Relaxed structures: I4/mmm Sr2TiO4(001) on Pa-3 RuTe2(100)

5 cells of Sr2TiO4(001) on 2 of RuTe2(100), with [120] along [011]; the film is strained by +4.6% and +4.6% in the plane and −2.6% along its normal. The learned potential PET-MAD placed the film on the substrate, for up to three pairs of terminations. DFT then relaxed up to 6 Å on each side of the interface, with the rest of the substrate held and the rest of the film rigid, and the same atoms of each slab alone.

The interface (60 O, 28 Ru, 30 Sr, 56 Te and 15 Ti atoms), relaxed in r2SCAN+rVV10:
189
Lattice="6.4169 6.4169 0 -6.4169 6.4169 0 0 0 53.76" pbc="T T F"
Te -0.855 2.361 7.022
Te -2.363 5.566 7.021
Te 4.054 5.566 7.021
Te -0.855 8.778 7.022
Ru -3.142 3.271 7.991
Ru -0.075 6.483 7.991
Ru 6.342 6.483 7.991
Ru -3.142 9.688 7.991
Te 0.813 4.051 8.568
Te -4.026 7.256 8.573
Te 2.391 7.256 8.573
Te 0.813 10.468 8.568
Te -0.832 0.839 10.26
Te -2.379 4.048 10.258
Te 4.038 4.048 10.258
Te -0.833 7.256 10.26
Ru -0.006 3.206 11.046
Ru -3.203 6.415 11.046
Ru 3.214 6.415 11.046
Ru -0.006 9.622 11.046
Te 2.395 2.395 11.86
Te -5.603 5.603 11.86
Te 0.814 5.603 11.86
Te 2.395 8.812 11.86
Te -0.814 2.395 13.441
Te -2.395 5.603 13.441
Te 4.022 5.603 13.441
Te -0.814 8.811 13.441
Ru 0 0 14.255
Ru -3.208 3.208 14.255
Ru 3.208 3.208 14.255
Ru 0 6.417 14.255
Te 0.814 4.022 15.069
Te -4.022 7.231 15.069
Te 2.395 7.231 15.069
Te 0.814 10.439 15.069
Te -0.814 0.814 16.649
Te -2.395 4.022 16.649
Te 4.022 4.022 16.649
Te -0.814 7.231 16.649
Ru 0 3.208 17.463
Ru -3.208 6.417 17.463
Ru 3.208 6.417 17.463
Ru 0 9.625 17.463
Te 2.395 2.395 18.277
Te -5.603 5.603 18.277
Te 0.814 5.603 18.277
Te 2.395 8.812 18.277
Te -0.814 2.395 19.858
Te -2.395 5.603 19.858
Te 4.022 5.603 19.858
Te -0.814 8.811 19.858
Ru 0 0 20.672
Ru -3.208 3.208 20.672
Ru 3.208 3.208 20.672
Ru 0 6.417 20.672
Te 0.814 4.022 21.486
Te -4.022 7.231 21.486
Te 2.395 7.231 21.486
Te 0.814 10.439 21.486
Te -2.393 4.028 23.065
Te 4.026 4.029 23.065
Te -0.819 7.239 23.066
Te 5.599 7.233 23.065
Ru -0.001 3.212 23.889
Ru -3.21 6.425 23.892
Ru 3.204 6.422 23.893
Ru 0.002 9.634 23.892
Te 0.813 5.597 24.68
Te -4.019 8.812 24.683
Te 2.385 8.801 24.677
Te 0.814 12.016 24.688
Te -0.836 2.378 26.307
Te -2.385 5.597 26.32
Te 4.017 5.594 26.337
Te -0.807 8.811 26.338
Ru 3.168 9.604 26.945
Ru 3.16 3.168 26.959
Ru -6.389 6.388 26.962
Ru 0.049 6.386 26.954
Te 0.869 4.083 27.83
Te -4.083 7.308 27.857
Te 2.34 7.322 27.867
Te 0.851 10.531 27.902
O -4.635 5.388 30.647
O 4.385 6.72 30.63
O 0.249 7.879 30.63
O -3.285 9.317 30.605
O -1.073 4.102 30.662
Sr 0.138 1.775 30.797
Sr 1.501 5.642 30.849
Sr -2.264 6.909 30.803
Sr 2.901 9.524 30.849
Sr -1.073 10.735 30.804
O 1.014 3.579 32.42
Ti 2.833 3.047 32.481
O 3.5 4.859 32.511
Ti -4.854 5.632 32.51
Ti 4.118 6.887 32.516
O -4.18 7.43 32.487
O 2.302 7.437 32.458
Ti 0.263 8.19 32.518
O 0.941 9.961 32.49
O -0.249 12.565 32.528
O -1.629 2.261 32.572
Ti -1.032 4.335 32.56
O -2.84 4.87 32.634
O -0.344 6.101 32.566
O -1.549 8.722 32.594
Sr 0.305 1.744 34.282
Sr 1.579 5.562 34.291
Sr -2.304 6.89 34.284
Sr 2.817 9.408 34.292
Sr -0.993 10.745 34.279
O 2.891 2.893 34.446
O -0.824 4.102 34.481
O -4.778 5.443 34.467
O 4.211 6.691 34.46
O 0.441 7.992 34.459
O 0.329 1.665 36.699
O 1.612 5.515 36.699
O -2.238 6.798 36.699
O 2.896 9.365 36.699
O -0.954 10.648 36.699
Sr 2.894 2.948 36.89
Sr -0.956 4.232 36.89
Sr -4.806 5.515 36.89
Sr 4.177 6.798 36.89
Sr 0.327 8.082 36.89
Ti 0.328 1.665 38.64
O -1.597 2.305 38.64
O 0.97 3.591 38.639
O -2.88 4.875 38.639
O 3.536 4.872 38.64
Ti 1.612 5.516 38.64
O -0.314 6.155 38.64
O 6.104 6.158 38.639
Ti -2.239 6.799 38.64
O -4.164 7.439 38.64
O 2.253 7.441 38.639
O -1.597 8.725 38.639
Ti 2.895 9.366 38.64
O 0.97 10.005 38.64
Ti -0.955 10.649 38.64
Sr 2.894 2.948 40.39
Sr -0.956 4.232 40.39
Sr -4.806 5.515 40.39
Sr 4.178 6.799 40.39
Sr 0.328 8.082 40.39
O 0.328 1.665 40.581
O 1.612 5.516 40.581
O -2.238 6.799 40.581
O 2.895 9.366 40.581
O -0.955 10.649 40.581
O 2.778 2.904 42.829
O -1.072 4.187 42.829
O -4.922 5.47 42.829
O 4.062 6.754 42.829
O 0.212 8.037 42.829
Sr 0.413 1.704 43.004
Sr 1.696 5.554 43.004
Sr -2.154 6.837 43.004
Sr 2.979 9.404 43.004
Sr -0.871 10.687 43.004
O -1.606 2.26 44.772
O 0.918 3.616 44.771
Ti -0.844 4.285 44.782
O 3.527 4.827 44.772
O -2.932 4.899 44.771
Ti -4.694 5.568 44.782
O -0.323 6.11 44.772
O 6.051 6.182 44.771
Ti 4.289 6.852 44.782
O -4.173 7.393 44.772
O 2.201 7.466 44.771
Ti 0.439 8.135 44.782
O -1.649 8.749 44.771
Ti -3.411 9.419 44.782
O 0.96 9.96 44.772
Sr 0.481 1.734 46.474
Sr 1.764 5.584 46.474
Sr -2.086 6.868 46.474
Sr 3.047 9.434 46.474
Sr -0.803 10.718 46.474
O 2.738 2.889 46.661
O -1.112 4.173 46.661
O -4.962 5.456 46.661
O 4.022 6.739 46.661
O 0.172 8.023 46.661

The strained slab of I4/mmm Sr2TiO4(001) alone (60 O, 30 Sr and 15 Ti atoms), relaxed in r2SCAN+rVV10:
105
Lattice="6.4169 6.4169 0 -6.4169 6.4169 0 0 0 30.24" pbc="T T F"
O -0.791 4.227 7.112
O -4.675 5.598 7.103
O 4.288 6.908 7.107
O 0.474 8.112 7.105
O -3.369 9.364 7.111
Sr 0.17 1.644 7.305
Sr 1.447 5.483 7.306
Sr -2.418 6.796 7.303
Sr 2.769 9.28 7.305
Sr -1.097 10.579 7.307
O -1.604 2.355 9.028
Ti 2.779 2.906 8.998
O 1.016 3.571 9.012
Ti -1.075 4.191 8.99
O -2.845 4.853 8.98
O 3.532 4.917 8.969
Ti -4.923 5.47 8.972
O -0.322 6.198 8.989
Ti 4.066 6.75 8.988
O 2.289 7.413 9.014
O -4.172 7.487 9.022
Ti 0.217 8.033 8.991
O -1.551 8.7 9.004
O 0.964 10.051 8.978
O -0.284 12.548 8.983
Sr 0.237 1.624 10.767
Sr 1.53 5.486 10.771
Sr -2.322 6.759 10.768
Sr 2.801 9.347 10.767
Sr -1.036 10.624 10.77
O -0.858 4.29 10.943
O -4.712 5.538 10.937
O 4.286 6.811 10.942
O 0.433 8.122 10.941
O -3.404 9.421 10.943
O 0.328 1.663 13.181
O 1.612 5.513 13.181
O -2.239 6.797 13.181
O 2.895 9.363 13.181
O -0.955 10.647 13.181
Sr 2.893 2.947 13.372
Sr -0.957 4.23 13.372
Sr -4.807 5.513 13.372
Sr 4.177 6.797 13.372
Sr 0.326 8.08 13.372
Ti 0.327 1.664 15.123
O -1.598 2.304 15.122
O 0.969 3.59 15.121
O -2.881 4.873 15.121
O 3.536 4.87 15.122
Ti 1.611 5.514 15.123
O -0.315 6.154 15.122
O 6.103 6.156 15.121
Ti -2.24 6.797 15.123
O -4.165 7.437 15.122
O 2.252 7.44 15.121
O -1.598 8.723 15.121
Ti 2.894 9.364 15.123
O 0.969 10.004 15.122
Ti -0.956 10.647 15.123
Sr 2.893 2.947 16.872
Sr -0.957 4.23 16.872
Sr -4.807 5.514 16.872
Sr 4.177 6.797 16.872
Sr 0.327 8.08 16.872
O 0.328 1.664 17.064
O 1.611 5.514 17.064
O -2.239 6.797 17.064
O 2.894 9.364 17.064
O -0.956 10.648 17.064
O 2.778 2.902 19.312
O -1.073 4.185 19.312
O -4.923 5.469 19.312
O 4.061 6.752 19.312
O 0.211 8.036 19.312
Sr 0.412 1.702 19.487
Sr 1.695 5.552 19.487
Sr -2.155 6.836 19.487
Sr 2.978 9.402 19.487
Sr -0.872 10.686 19.487
O -1.607 2.258 21.254
O 0.917 3.614 21.254
Ti -0.845 4.283 21.264
O 3.526 4.825 21.254
O -2.933 4.897 21.254
Ti -4.695 5.567 21.264
O -0.324 6.108 21.254
O 6.05 6.181 21.254
Ti 4.288 6.85 21.264
O -4.174 7.392 21.254
O 2.2 7.464 21.254
Ti 0.438 8.134 21.264
O -1.65 8.747 21.254
Ti -3.412 9.417 21.264
O 0.959 9.959 21.254
Sr 0.48 1.732 22.956
Sr 1.763 5.583 22.956
Sr -2.087 6.866 22.956
Sr 3.047 9.433 22.956
Sr -0.804 10.716 22.956
O 2.737 2.888 23.144
O -1.113 4.171 23.144
O -4.963 5.454 23.144
O 4.021 6.738 23.144
O 0.171 8.021 23.144
